Relaxed structures from a DFT study of these cases:
- Si on Zn's site with added H near the interface of amorphous HfO2 on amorphous InGaZn4O7
- Si on Zn's site near the interface of amorphous HfO2 on amorphous InGaZn4O7

They can include metastable forms and reference structures, such as a clean host or a free molecule. Learned potentials proposed many of the starting structures, and made any amorphous part.

A periodic cell (Ga11Hf40In11O157SiZn43, charge +2), relaxed in r2SCAN:
263
Lattice="11 0 0 0 11 0 0 0 26.5684" pbc="T T T"
O 4.382 8.606 0.157
O 10.95 7.099 0.544
O 2.953 6.466 0.674
In 1.512 2.481 0.858
O 6.78 8.955 0.922
O 9.733 9.48 0.871
Zn 7.346 7.095 1.109
Zn 0.182 10.761 1.059
O 6.191 5.527 1.312
Zn 5.925 1.78 1.425
O 1.3 4.445 1.482
Zn 2.87 8.347 1.483
O 1.869 9.941 1.543
O 5.181 10.968 1.529
In 8.006 10.501 1.566
O 10.901 1.548 2.021
Zn 4.449 6.008 1.966
Zn 3.344 0.032 2.179
Zn 10.206 7.921 2.173
O 7.834 1.432 2.276
O 2.664 1.838 2.489
Zn 5.555 9.145 2.517
O 5.469 3.198 2.629
O 8.951 4.112 2.643
Ga 9.336 2.344 2.736
Zn 6.976 4.353 2.672
O 8.459 7.228 2.769
O 4.281 7.782 2.894
Zn 1.524 5.162 3.213
O 3.498 5.394 3.609
O 7.087 9.952 3.588
Zn 1.012 1.818 3.723
In 3.779 3.184 3.743
O 0.161 6.498 3.656
O 10.276 9.152 3.922
O 4.038 10.558 4.029
In 9.117 5.677 4.094
Zn 5.825 0.217 4.411
O 1.763 3.499 4.441
Zn 8.226 8.613 4.357
O 9.97 1.857 4.482
O 2.225 8.357 4.55
O 7.168 4.861 4.606
Ga 3.647 7.035 4.601
Zn 10.152 10.923 4.694
Ga 0.448 7.95 4.772
O 1.312 0.278 5.108
O 5.062 2.035 5.075
Ga 2.778 10.011 5.178
Zn 6.417 3.341 5.427
O 8.334 7.195 5.657
O 5.067 7.33 5.771
Zn 1.09 4.656 5.884
O 10.104 4.944 5.865
Zn 9.577 3.042 6.055
Zn 6.611 6.13 6.054
O 2.396 6.114 6.176
O 9.03 10.474 6.202
O 6.051 10.813 6.419
O 0.163 7.946 6.595
Ga 1.25 1.31 6.657
O 7.793 2.421 6.749
Zn 4.755 1.308 6.827
Zn 5.391 8.946 6.8
Ga 7.727 0.505 6.945
O 0.438 2.913 6.877
O 5.459 4.477 6.854
O 3.311 9.453 6.906
Zn 3.807 5.331 7.24
In 9.547 6.572 7.294
O 2.922 1.096 7.446
Zn 10.282 9.569 7.405
Zn 2.04 7.63 7.574
O 0.374 0.183 7.837
O 7.751 5.529 7.969
In 6.665 3.649 8.41
O 6.4 8.378 8.44
O 2.631 4.058 8.525
Ga 2.689 10.423 8.477
O 5.274 1.992 8.621
Zn 0.673 3.883 8.589
O 10.82 5.619 8.722
O 7.694 0.276 8.758
O 3.564 6.776 8.773
O 9.518 8.389 8.81
O 1.601 9.003 8.989
Zn 3.326 2.293 9.152
Ga 0.361 0.945 9.53
Zn 5.786 0.406 9.601
In 6.872 6.54 9.563
Zn 4.584 8.237 9.566
O 4.223 10.177 9.648
O 10.822 2.645 9.809
In 7.831 9.376 9.791
O 2.172 0.758 9.979
O 5.576 4.945 9.954
In 3.481 5.128 10.12
O 10.049 10.979 10.348
Zn 8.284 1.351 10.427
O 7.427 3.122 10.438
Ga 10.371 5.911 10.431
In 0.031 9.042 10.399
O 3.751 3.097 10.936
O 8.555 6.149 10.882
O 5.997 7.888 10.948
O 0.73 7.11 11.046
O 6.978 10.954 11.121
Zn 5.653 3.482 11.372
O 9.04 8.864 11.513
Zn 8.459 4.3 11.632
In 3.179 10.44 11.577
Zn 10.713 2.65 11.747
O 10.56 4.613 11.742
O 3.338 7.983 11.701
O 2.628 5.538 12.031
O 1.238 9.887 12.008
Si 2.043 7.087 12.05
Zn 9.43 10.684 12.24
O 9.071 1.654 12.327
Zn 2.683 2.389 12.317
Zn 8.272 7.43 12.54
Ga 5.136 8.034 12.648
O 4.849 9.849 12.731
O 0.93 1.896 12.983
Zn 6.484 10.866 12.986
O 3.749 1.003 13.19
O 5.182 4.049 13.198
Zn 0.107 5.553 13.334
O 6.561 7.042 13.42
O 8.222 4.16 13.546
O 1.412 7.192 13.554
Zn 0.95 10.891 13.722
O 6.561 1.681 13.825
Zn 3.527 4.976 13.774
Ga 8.303 2.333 13.92
O 9.568 6.698 13.905
O 10.105 10.033 13.905
Zn 6.535 5.123 13.965
O 2.857 3.197 14.251
Zn 10.703 8.246 14.336
O 7.175 9.582 14.319
Hf 4.77 2.26 14.616
O 4.475 8.052 14.579
Zn 4.056 10.311 14.57
O 10.825 4.298 14.777
O 2.191 9.721 14.86
Hf 1.055 2.712 14.986
O 9.353 1.579 15.235
O 2.962 5.744 15.444
Hf 2.554 7.735 15.441
Hf 8.725 10.295 15.445
Hf 9.203 5.33 15.504
Hf 6.492 7.864 15.54
O 1.018 0.859 15.556
O 7.218 5.912 15.644
O 4.706 0.683 15.92
O 4.978 3.756 16.007
O 0.593 7.71 16.014
O 8.145 3.772 16.226
O 8.471 8.32 16.151
O 7.502 0.485 16.531
O 10.358 9.913 16.551
O 1.791 3.315 16.776
Hf 1.369 10.355 16.905
O 5.307 6.591 16.996
O 5.794 9.136 16.952
Hf 8.709 2.079 17.243
Hf 3.303 4.652 17.167
O 2.873 8.783 17.152
O 9.769 6.032 17.26
Hf 6.524 4.697 17.396
Hf 10.197 8.03 17.53
Hf 5.796 0.108 17.652
O 1.966 0.786 18.081
O 10.184 3.503 18.077
O 10.143 0.989 18.25
Hf 4.437 7.918 18.214
O 7.186 2.861 18.321
O 2.941 6.277 18.331
Hf 0.855 2.348 18.539
O 4.825 4.269 18.494
O 0.425 9.41 18.612
O 7.581 5.765 18.737
O 8.782 8.666 18.909
O 4.689 9.902 18.938
O 7.445 0.282 18.988
O 5.048 1.499 19.187
O 2.265 3.85 19.181
Hf 9.457 5.096 19.238
O 0.294 6.929 19.323
Hf 9.315 10.62 19.584
O 5.616 7.458 19.831
Hf 4.137 3.244 20.108
Hf 1.788 5.698 20.122
Hf 7.149 1.985 20.319
Hf 7.635 7.747 20.318
O 8.587 3.633 20.39
Hf 1.056 8.791 20.401
O 0.579 2.019 20.518
Hf 4.317 10.979 20.549
O 2.732 7.585 20.645
O 2.363 10.346 20.556
O 10.894 4.701 20.731
O 8.938 1.138 20.826
O 8.931 6.42 20.923
O 10.835 10.352 21.042
O 5.853 3.417 21.105
O 3.296 1.687 21.172
O 3.524 4.987 21.193
O 8.31 9.533 21.267
O 6.118 0.531 21.428
Hf 9.957 2.746 21.602
Hf 4.665 7.388 21.687
Hf 1.55 0.738 21.849
O 4.67 9.456 21.888
O 10.92 7.982 22.061
O 6.678 8.006 22.175
O 1.373 5.935 22.315
Hf 10.168 5.92 22.495
O 5.723 5.884 22.63
O 7.834 2.538 22.66
Hf 6.537 10.063 22.744
O 10.805 1.161 22.946
Hf 9.867 9.861 22.861
O 1.694 3.239 22.954
Hf 6.514 4.072 22.976
O 1.591 9.721 22.981
O 10.267 3.958 23.21
Hf 2.917 4.666 23.157
O 8.243 5.493 23.432
O 3.546 7.275 23.367
Hf 1.515 7.707 23.463
O 8.257 10.888 23.547
O 4.597 3.481 23.631
O 2.364 0.984 23.771
O 8.818 8.262 23.777
Hf 7.081 7.081 24.105
O 5.706 0.587 24.224
Hf 0.512 2.471 24.509
O 10.933 6.72 24.464
O 6.018 8.887 24.515
Hf 7.74 1.503 24.661
O 10.763 9.671 24.736
Hf 4.053 1.88 24.861
Zn 9.114 4.146 24.915
O 2.433 5.676 24.868
O 7.164 3.574 24.966
Hf 1.831 10.431 24.989
O 9.525 2.091 25.114
O 5.577 6.108 25.254
O 2.139 8.418 25.275
Hf 3.89 7.16 25.485
O 2.382 2.914 25.579
Hf 9.839 8.089 25.647
O 10.96 4.108 25.739
O 3.646 0.024 25.775
O 8.177 6.992 25.905
O 0.815 0.87 26.048
Hf 5.539 10.173 26.084
O 7.273 0.373 26.307
Zn 5.896 4.394 26.266
O 5.098 2.595 26.39
Hf 1.087 5.616 26.427

A periodic cell (Ga11Hf40In11O157SiZn43), relaxed in r2SCAN:
263
Lattice="11 0 0 0 11 0 0 0 26.5684" pbc="T T T"
O 4.386 8.596 0.092
O 10.935 7.104 0.547
O 2.945 6.449 0.634
In 1.483 2.522 0.842
O 6.748 8.961 0.928
O 9.703 9.483 0.883
Zn 7.324 7.107 1.127
Zn 0.114 10.801 1.056
O 6.164 5.543 1.302
O 1.881 9.981 1.266
Zn 2.866 8.364 1.43
Zn 5.888 1.79 1.453
O 1.276 4.479 1.459
O 5.169 10.974 1.501
In 7.974 10.498 1.605
O 10.854 1.577 2.006
Zn 4.417 6 1.968
Zn 3.312 0.052 2.106
Zn 10.152 7.913 2.186
O 7.795 1.448 2.278
O 2.623 1.846 2.461
Zn 5.516 9.145 2.541
O 5.388 3.243 2.583
O 8.895 4.138 2.648
Zn 6.917 4.364 2.692
Ga 9.29 2.373 2.752
O 8.404 7.258 2.784
O 4.207 7.797 2.841
Zn 1.453 5.177 3.21
O 3.439 5.41 3.587
O 0.098 6.52 3.629
O 7.027 9.965 3.584
Zn 0.974 1.84 3.712
In 3.723 3.21 3.746
O 10.254 9.185 3.89
O 3.979 10.565 3.961
In 9.039 5.708 4.119
Zn 5.764 0.245 4.399
O 1.697 3.529 4.416
O 9.95 1.892 4.489
O 2.18 8.365 4.533
Zn 8.19 8.693 4.458
O 7.088 4.88 4.608
Ga 3.591 7.03 4.6
Zn 10.128 10.959 4.676
Ga 0.398 7.965 4.75
O 5.005 2.061 5.048
O 1.275 0.309 5.09
Ga 2.738 10.033 5.15
Zn 6.359 3.365 5.471
O 8.27 7.198 5.67
O 5.05 7.399 5.664
Zn 1.058 4.685 5.899
O 10.062 4.97 5.868
Zn 9.567 3.069 6.09
Zn 6.522 6.157 6.066
O 8.874 10.407 6.056
O 2.402 6.098 6.205
O 5.987 10.844 6.396
Ga 1.189 1.347 6.649
O 0.102 7.951 6.564
O 7.773 2.418 6.716
Zn 5.344 8.972 6.749
Zn 4.667 1.318 6.795
Ga 7.676 0.506 6.917
O 0.457 2.994 6.927
O 5.399 4.534 6.891
O 3.281 9.498 6.874
In 9.482 6.565 7.319
Zn 10.17 9.585 7.276
Zn 3.73 5.303 7.436
O 2.845 1.138 7.46
Zn 2 7.657 7.515
O 0.123 0.281 7.73
O 7.708 5.505 8.017
In 6.669 3.628 8.386
O 6.322 8.317 8.361
O 5.246 2.038 8.529
Ga 2.678 10.447 8.479
O 7.722 0.271 8.74
Zn 0.65 3.919 8.691
O 9.361 8.422 8.684
O 10.821 5.696 8.779
O 3.491 6.873 8.777
O 2.611 4.138 8.874
O 1.505 9.052 8.869
Zn 3.333 2.36 9.215
Ga 0.269 0.958 9.447
Zn 4.596 8.327 9.458
Zn 5.783 0.524 9.582
In 6.744 6.446 9.61
O 4.222 10.248 9.607
O 10.705 2.633 9.825
In 7.654 9.334 9.781
O 2.051 0.723 9.913
O 5.335 4.942 10.139
In 10.848 8.955 10.133
Zn 8.278 1.371 10.416
O 7.388 3.139 10.432
In 3.288 5.507 10.397
O 10.17 10.915 10.441
Ga 10.345 5.925 10.5
O 8.503 6.142 10.893
O 6.005 7.976 10.89
O 4.036 2.148 11.079
O 0.735 7.224 11.095
O 6.946 10.992 11.102
Zn 5.576 3.361 11.354
In 3.393 0.007 11.53
O 8.977 8.849 11.459
Zn 8.455 4.279 11.625
O 10.51 4.585 11.748
Zn 10.751 2.609 11.776
O 3.417 7.389 11.761
O 1.74 9.539 11.977
Si 1.896 7.928 12.081
O 2.397 4.738 12.202
Zn 9.392 10.62 12.234
O 9.083 1.608 12.32
Zn 2.71 2.698 12.414
Zn 8.272 7.394 12.523
Ga 5.107 8.028 12.578
O 4.78 9.839 12.637
O 0.996 1.843 13.028
Zn 6.468 10.809 12.962
Zn 0.648 5.393 13.132
O 5.174 3.975 13.22
O 6.499 7.038 13.392
O 3.663 0.961 13.493
O 8.226 4.123 13.562
O 1.478 7.321 13.551
Zn 3.559 4.977 13.804
O 9.58 6.682 13.84
Zn 1.005 10.971 13.849
O 6.564 1.611 13.854
Ga 8.29 2.287 13.89
Zn 6.518 5.104 13.928
O 10.236 10.011 13.87
Zn 10.696 8.162 14.342
O 7.23 9.576 14.296
O 2.93 3.181 14.437
O 4.496 8.191 14.633
Zn 4.068 10.288 14.59
Hf 4.809 2.222 14.704
O 10.966 4.342 14.671
O 2.155 9.778 14.939
Hf 1.114 2.734 15.051
O 9.35 1.545 15.212
Hf 9.263 5.289 15.329
Hf 2.579 7.761 15.442
Hf 8.79 10.301 15.421
O 3.021 5.786 15.462
Hf 6.535 7.859 15.512
O 7.255 5.907 15.593
O 0.97 0.919 15.716
O 4.772 0.673 16.035
O 0.632 7.709 16.037
O 5.05 3.775 16.057
O 8.497 8.325 16.129
O 8.194 3.762 16.213
O 7.582 0.425 16.58
O 10.372 9.893 16.584
O 1.822 3.359 16.847
O 5.346 6.562 16.988
O 5.868 9.095 16.993
Hf 1.378 10.331 16.956
O 9.769 5.989 17.128
Hf 8.756 2.082 17.229
Hf 3.372 4.676 17.185
O 2.919 8.778 17.164
Hf 6.595 4.706 17.367
Hf 10.196 7.963 17.499
Hf 5.853 0.068 17.684
O 10.227 3.481 18.073
O 2.013 0.74 18.159
Hf 4.491 7.912 18.198
O 10.176 0.965 18.273
O 7.234 2.846 18.312
O 2.982 6.276 18.371
Hf 0.898 2.317 18.547
O 4.888 4.287 18.52
O 0.498 9.287 18.619
O 7.656 5.801 18.729
O 8.821 8.646 18.918
O 7.461 0.266 19.041
O 4.711 9.887 18.963
O 5.088 1.499 19.212
O 2.304 3.831 19.225
Hf 9.548 5.117 19.188
O 0.21 6.741 19.228
Hf 9.314 10.609 19.601
O 5.628 7.424 19.832
Hf 4.179 3.242 20.107
Hf 1.787 5.667 20.134
Hf 7.187 2.002 20.326
Hf 7.664 7.7 20.297
O 8.63 3.639 20.376
Hf 1.1 8.831 20.441
O 0.607 2.007 20.524
O 2.398 10.346 20.633
Hf 4.359 10.986 20.57
O 10.921 4.664 20.749
O 2.701 7.559 20.697
O 8.964 1.14 20.84
O 8.951 6.393 20.94
O 10.853 10.358 21.044
O 5.886 3.427 21.115
O 3.34 1.688 21.2
O 3.535 4.969 21.227
O 8.331 9.518 21.274
O 6.152 0.534 21.446
Hf 9.985 2.759 21.588
Hf 4.689 7.362 21.689
Hf 1.577 0.773 21.894
O 4.72 9.438 21.876
O 10.953 7.952 22.037
O 6.711 7.974 22.158
O 1.381 5.886 22.331
Hf 10.173 5.908 22.51
O 5.743 5.875 22.632
O 7.848 2.546 22.662
Hf 6.604 10.031 22.711
O 1.675 3.136 22.896
Hf 9.926 9.861 22.886
O 10.807 1.142 22.959
Hf 6.522 4.063 22.994
O 1.521 9.708 23.03
O 10.278 3.949 23.219
Hf 2.882 4.579 23.153
O 3.583 7.326 23.378
O 8.259 5.48 23.458
Hf 1.546 7.677 23.455
O 8.296 10.884 23.541
O 4.597 3.459 23.62
O 2.371 0.933 23.816
O 8.86 8.247 23.765
Hf 7.103 7.081 24.108
O 5.729 0.595 24.227
Hf 0.496 2.445 24.518
O 10.945 6.721 24.469
O 6.092 8.902 24.493
Hf 7.741 1.481 24.662
O 2.431 5.666 24.818
O 10.735 9.713 24.802
Hf 4.064 1.857 24.864
Zn 9.115 4.132 24.922
O 7.164 3.557 24.979
O 9.522 2.09 25.127
Hf 1.83 10.402 25.082
O 5.596 6.092 25.236
O 2.108 8.37 25.284
O 2.384 2.931 25.539
Hf 3.901 7.125 25.469
O 10.967 4.106 25.734
Hf 9.839 8.102 25.664
O 3.674 0.017 25.776
O 8.168 7.019 25.916
O 0.804 0.906 26.051
Hf 5.566 10.166 26.075
O 7.307 0.348 26.301
Zn 5.901 4.383 26.285
O 5.094 2.588 26.386
Hf 1.082 5.644 26.398

A periodic cell (Ga11Hf40In11O157SiZn43), relaxed in r2SCAN:
263
Lattice="11 0 0 0 11 0 0 0 26.5684" pbc="T T T"
O 4.387 8.594 0.099
O 10.934 7.099 0.544
O 2.946 6.448 0.64
In 1.476 2.515 0.844
O 6.751 8.958 0.926
O 9.704 9.479 0.877
Zn 7.325 7.103 1.124
Zn 0.119 10.793 1.056
O 6.166 5.539 1.3
O 1.882 9.976 1.28
Zn 2.867 8.36 1.437
Zn 5.889 1.786 1.451
O 1.273 4.474 1.463
O 5.167 10.971 1.499
In 7.977 10.495 1.601
O 10.852 1.57 2.008
Zn 4.42 5.996 1.97
Zn 3.312 0.05 2.111
Zn 10.153 7.909 2.183
O 7.795 1.445 2.276
O 2.62 1.843 2.464
Zn 5.518 9.142 2.538
O 5.385 3.241 2.577
O 8.894 4.135 2.649
Zn 6.916 4.36 2.691
Ga 9.289 2.369 2.754
O 8.405 7.256 2.782
O 4.212 7.792 2.845
Zn 1.454 5.175 3.212
O 3.44 5.407 3.589
O 0.099 6.518 3.628
O 7.029 9.964 3.582
Zn 0.973 1.838 3.713
In 3.723 3.206 3.746
O 10.255 9.183 3.888
O 3.981 10.562 3.964
In 9.039 5.705 4.118
Zn 5.767 0.242 4.399
O 1.697 3.526 4.419
O 9.95 1.89 4.49
O 2.181 8.363 4.533
Zn 8.191 8.688 4.452
O 7.087 4.88 4.606
Ga 3.593 7.027 4.601
Ga 0.399 7.964 4.749
Zn 10.128 10.956 4.674
O 5.008 2.06 5.046
O 1.275 0.306 5.09
Ga 2.739 10.03 5.151
Zn 6.36 3.365 5.471
O 8.271 7.197 5.669
O 5.05 7.396 5.669
Zn 1.059 4.684 5.9
O 10.062 4.969 5.868
Zn 9.567 3.067 6.091
Zn 6.523 6.156 6.068
O 8.874 10.407 6.056
O 2.401 6.097 6.206
O 5.987 10.843 6.397
Ga 1.19 1.347 6.649
O 0.102 7.951 6.562
O 7.773 2.419 6.717
Zn 4.668 1.318 6.794
Zn 5.344 8.971 6.75
Ga 7.677 0.506 6.917
O 0.456 2.993 6.928
O 5.399 4.532 6.891
O 3.28 9.497 6.875
In 9.482 6.565 7.318
Zn 10.17 9.585 7.274
Zn 3.731 5.304 7.437
O 2.846 1.137 7.46
Zn 2 7.657 7.515
O 0.125 0.28 7.73
O 7.707 5.508 8.017
In 6.668 3.629 8.386
O 6.321 8.317 8.362
O 5.246 2.038 8.529
Ga 2.677 10.447 8.48
O 7.722 0.272 8.739
Zn 0.649 3.92 8.691
O 9.361 8.422 8.682
O 10.82 5.697 8.78
O 3.49 6.873 8.777
O 2.61 4.138 8.875
O 1.505 9.051 8.87
Zn 3.333 2.36 9.215
Ga 0.268 0.958 9.446
Zn 4.595 8.327 9.459
Zn 5.782 0.524 9.581
In 6.744 6.446 9.612
O 4.221 10.248 9.607
O 10.703 2.633 9.824
In 7.654 9.334 9.78
O 2.05 0.724 9.913
O 5.332 4.942 10.138
In 10.846 8.954 10.131
Zn 8.275 1.375 10.413
O 7.388 3.142 10.432
In 3.286 5.508 10.397
O 10.17 10.914 10.437
Ga 10.344 5.927 10.502
O 8.502 6.143 10.896
O 6.003 7.976 10.892
O 4.036 2.148 11.08
O 0.732 7.227 11.099
O 6.945 10.992 11.101
Zn 5.575 3.363 11.354
In 3.392 0.008 11.531
O 8.974 8.848 11.457
Zn 8.454 4.281 11.63
Zn 10.751 2.611 11.774
O 10.51 4.587 11.751
O 3.414 7.39 11.762
O 1.739 9.541 11.982
Si 1.894 7.93 12.085
O 2.395 4.74 12.203
Zn 9.387 10.622 12.227
O 9.081 1.611 12.316
Zn 2.709 2.7 12.413
Zn 8.269 7.395 12.527
Ga 5.104 8.027 12.579
O 4.778 9.838 12.638
O 0.995 1.847 13.026
Zn 6.465 10.808 12.959
Zn 0.646 5.396 13.135
O 5.175 3.976 13.219
O 6.493 7.035 13.395
O 3.66 0.959 13.494
O 8.228 4.126 13.567
O 1.475 7.324 13.555
Zn 3.561 4.979 13.804
O 9.576 6.685 13.847
Zn 1.005 10.971 13.847
O 6.564 1.61 13.851
Ga 8.29 2.289 13.886
Zn 6.52 5.101 13.934
O 10.233 10.014 13.859
Zn 10.694 8.167 14.34
O 7.226 9.571 14.289
O 2.931 3.183 14.437
O 4.49 8.192 14.638
Zn 4.065 10.285 14.592
Hf 4.809 2.22 14.702
O 10.964 4.348 14.676
O 2.151 9.778 14.946
Hf 1.114 2.739 15.048
O 9.347 1.545 15.207
Hf 9.267 5.297 15.344
Hf 8.784 10.306 15.407
O 3.021 5.788 15.46
Hf 2.571 7.762 15.452
Hf 6.528 7.856 15.512
O 7.258 5.908 15.598
O 0.97 0.924 15.711
O 4.772 0.673 16.034
O 0.625 7.703 16.038
O 5.053 3.774 16.053
O 8.493 8.328 16.128
O 8.201 3.766 16.219
O 7.579 0.426 16.572
O 10.37 9.896 16.557
O 1.819 3.364 16.845
O 5.344 6.559 16.988
O 5.862 9.093 16.988
Hf 1.373 10.344 16.959
Hf 8.755 2.079 17.228
Hf 3.375 4.673 17.18
O 9.776 5.997 17.151
O 2.902 8.778 17.18
Hf 6.593 4.7 17.369
Hf 10.181 7.983 17.491
Hf 5.855 0.067 17.683
O 10.226 3.483 18.076
O 2.018 0.752 18.154
Hf 4.487 7.908 18.2
O 10.18 0.967 18.262
O 7.232 2.839 18.31
O 2.984 6.27 18.364
Hf 0.899 2.324 18.548
O 4.886 4.277 18.52
O 0.444 9.338 18.62
O 7.648 5.791 18.734
O 8.804 8.646 18.911
O 7.471 0.262 19.033
O 4.716 9.88 18.96
O 5.087 1.49 19.211
O 2.307 3.826 19.227
Hf 9.538 5.112 19.196
O 0.249 6.805 19.27
Hf 9.332 10.602 19.592
O 5.629 7.423 19.831
Hf 4.178 3.23 20.107
Hf 1.799 5.666 20.136
Hf 7.189 1.989 20.325
Hf 7.662 7.703 20.302
O 8.631 3.634 20.372
Hf 1.08 8.793 20.416
O 0.611 1.999 20.524
O 2.39 10.32 20.61
Hf 4.35 10.971 20.565
O 10.927 4.666 20.737
O 2.713 7.558 20.687
O 8.972 1.133 20.832
O 8.957 6.395 20.936
O 10.86 10.343 21.047
O 5.887 3.416 21.112
O 3.332 1.671 21.197
O 3.548 4.974 21.219
O 8.337 9.512 21.272
O 6.149 0.523 21.437
Hf 9.989 2.75 21.586
Hf 4.688 7.359 21.687
Hf 1.574 0.74 21.882
O 4.711 9.433 21.881
O 10.952 7.956 22.045
O 6.707 7.976 22.159
O 1.385 5.893 22.326
Hf 10.179 5.905 22.508
O 5.748 5.871 22.629
O 7.852 2.537 22.654
Hf 6.594 10.032 22.718
O 10.811 1.141 22.949
O 1.692 3.164 22.911
Hf 9.914 9.855 22.879
Hf 6.529 4.057 22.988
O 1.552 9.708 23.031
O 10.284 3.946 23.21
Hf 2.902 4.6 23.153
O 3.58 7.303 23.376
O 8.263 5.477 23.452
Hf 1.546 7.682 23.456
O 8.291 10.88 23.54
O 4.605 3.458 23.62
O 2.354 0.945 23.813
O 8.854 8.243 23.765
Hf 7.102 7.074 24.105
O 5.731 0.585 24.22
Hf 0.513 2.439 24.508
O 10.945 6.716 24.466
O 6.083 8.891 24.496
Hf 7.745 1.479 24.662
O 2.434 5.66 24.83
O 10.742 9.698 24.787
Hf 4.063 1.858 24.86
Zn 9.126 4.123 24.916
O 7.172 3.555 24.973
O 9.53 2.083 25.114
Hf 1.832 10.401 25.076
O 5.594 6.087 25.235
O 2.114 8.368 25.285
Hf 3.901 7.123 25.474
O 2.393 2.918 25.556
O 10.976 4.096 25.731
Hf 9.838 8.096 25.66
O 3.675 0.013 25.765
O 8.168 7.012 25.913
O 0.803 0.897 26.05
Hf 5.566 10.162 26.074
O 7.309 0.344 26.298
Zn 5.906 4.379 26.28
O 5.108 2.579 26.376
Hf 1.083 5.637 26.402
